Relaxed point defects in Ac2AsTe (Pmmn)

Each is one defect in a periodic cell, named by the atoms that it adds and removes. Nearby atoms may have rearranged, and its site needn't be the most stable one. Unless it was free, the lattice is the bulk crystal's, which may come from another functional.

One Ac vacancy (Ac23As12Te12), relaxed in r2SCAN+rVV10:
47
Lattice="0 6.5471 -9.3577 0 0 -18.7154 -13.734 13.0941 -18.7154" pbc="T T T"
Te -12.59 18.076 -40.98
As -10.308 14.731 -38.592
Ac -12.59 14.731 -36.412
As -12.59 18.015 -36.289
Ac -10.324 11.482 -34.118
Ac -5.723 11.463 -34.146
Te -10.326 14.731 -33.896
Te -8.006 11.457 -31.622
Te -12.59 17.933 -31.623
As -5.723 8.184 -29.234
As -10.222 14.731 -29.168
Ac -10.309 11.503 -29.117
Ac -5.723 11.451 -29.08
Ac -12.59 14.731 -27.173
Ac -8.015 8.184 -27.059
Ac -3.43 8.184 -27.059
As -8.024 11.455 -26.91
As -12.59 17.994 -26.931
Ac -1.121 4.935 -24.76
Ac -10.324 11.433 -24.76
Ac -5.723 11.451 -24.788
Te -5.723 8.184 -24.517
Te -10.318 14.731 -24.549
Te -3.439 4.91 -22.264
Te -8.006 11.458 -22.264
Ac -8.079 8.184 -22.004
Ac -3.366 8.184 -22.004
Ac -12.59 14.731 -22.008
As -1.137 1.637 -19.877
As -5.723 8.184 -19.902
Ac -1.136 4.956 -19.759
Ac -10.309 11.411 -19.759
Ac -5.723 11.464 -19.722
Ac -7.978 8.184 -17.685
Ac -3.467 8.184 -17.685
As -3.421 4.908 -17.553
As -8.024 11.46 -17.553
Ac -1.121 4.886 -15.402
Te -1.119 1.637 -15.18
Te -5.723 8.184 -15.136
Te -3.439 4.911 -12.907
Ac -8.018 8.184 -12.64
Ac -3.427 8.184 -12.64
As -1.223 1.637 -10.452
Ac -1.136 4.864 -10.401
As -3.421 4.913 -8.195
Te -1.127 1.637 -5.833

One Te vacancy (Ac24As12Te11), relaxed in r2SCAN+rVV10:
47
Lattice="0 6.5471 -9.3577 0 0 -18.7154 -13.734 13.0941 -18.7154" pbc="T T T"
Te -12.59 18.004 -40.968
As -10.304 14.728 -38.598
Ac -12.59 14.728 -36.429
As -12.59 18.004 -36.272
Ac -5.723 11.457 -34.187
Ac -10.312 11.457 -34.136
Te -10.301 14.733 -33.89
Te -7.989 11.457 -31.615
Ac -12.59 14.821 -31.363
As -5.723 8.182 -29.233
As -10.304 14.734 -29.24
Ac -10.31 11.457 -29.087
Ac -5.723 11.457 -29.046
Ac -8.02 8.184 -27.065
Ac -3.425 8.184 -27.065
Ac -12.59 14.734 -27.071
As -8.038 11.457 -26.885
As -12.59 18.004 -26.903
Ac -1.133 4.91 -24.778
Ac -10.333 11.457 -24.766
Ac -5.723 11.457 -24.777
Te -5.723 8.183 -24.528
Te -10.301 14.729 -24.532
Te -3.456 4.91 -22.257
Te -8.027 11.457 -22.26
Ac -8.02 8.183 -21.995
Ac -3.425 8.183 -21.995
Ac -12.59 14.641 -22.005
As -1.141 1.634 -19.883
As -5.723 8.185 -19.875
Ac -1.135 4.91 -19.729
Ac -10.337 11.457 -19.743
Ac -5.723 11.457 -19.734
Ac -8.02 8.184 -17.707
Ac -3.425 8.184 -17.707
As -8.037 11.457 -17.583
As -3.407 4.91 -17.528
Ac -1.112 4.91 -15.408
Te -1.144 1.638 -15.174
Te -5.723 8.185 -15.17
Te -3.418 4.91 -12.902
Ac -8.02 8.185 -12.638
Ac -3.425 8.185 -12.638
As -1.141 1.64 -10.525
Ac -1.108 4.91 -10.385
As -3.408 4.91 -8.225
Te -1.144 1.635 -5.817
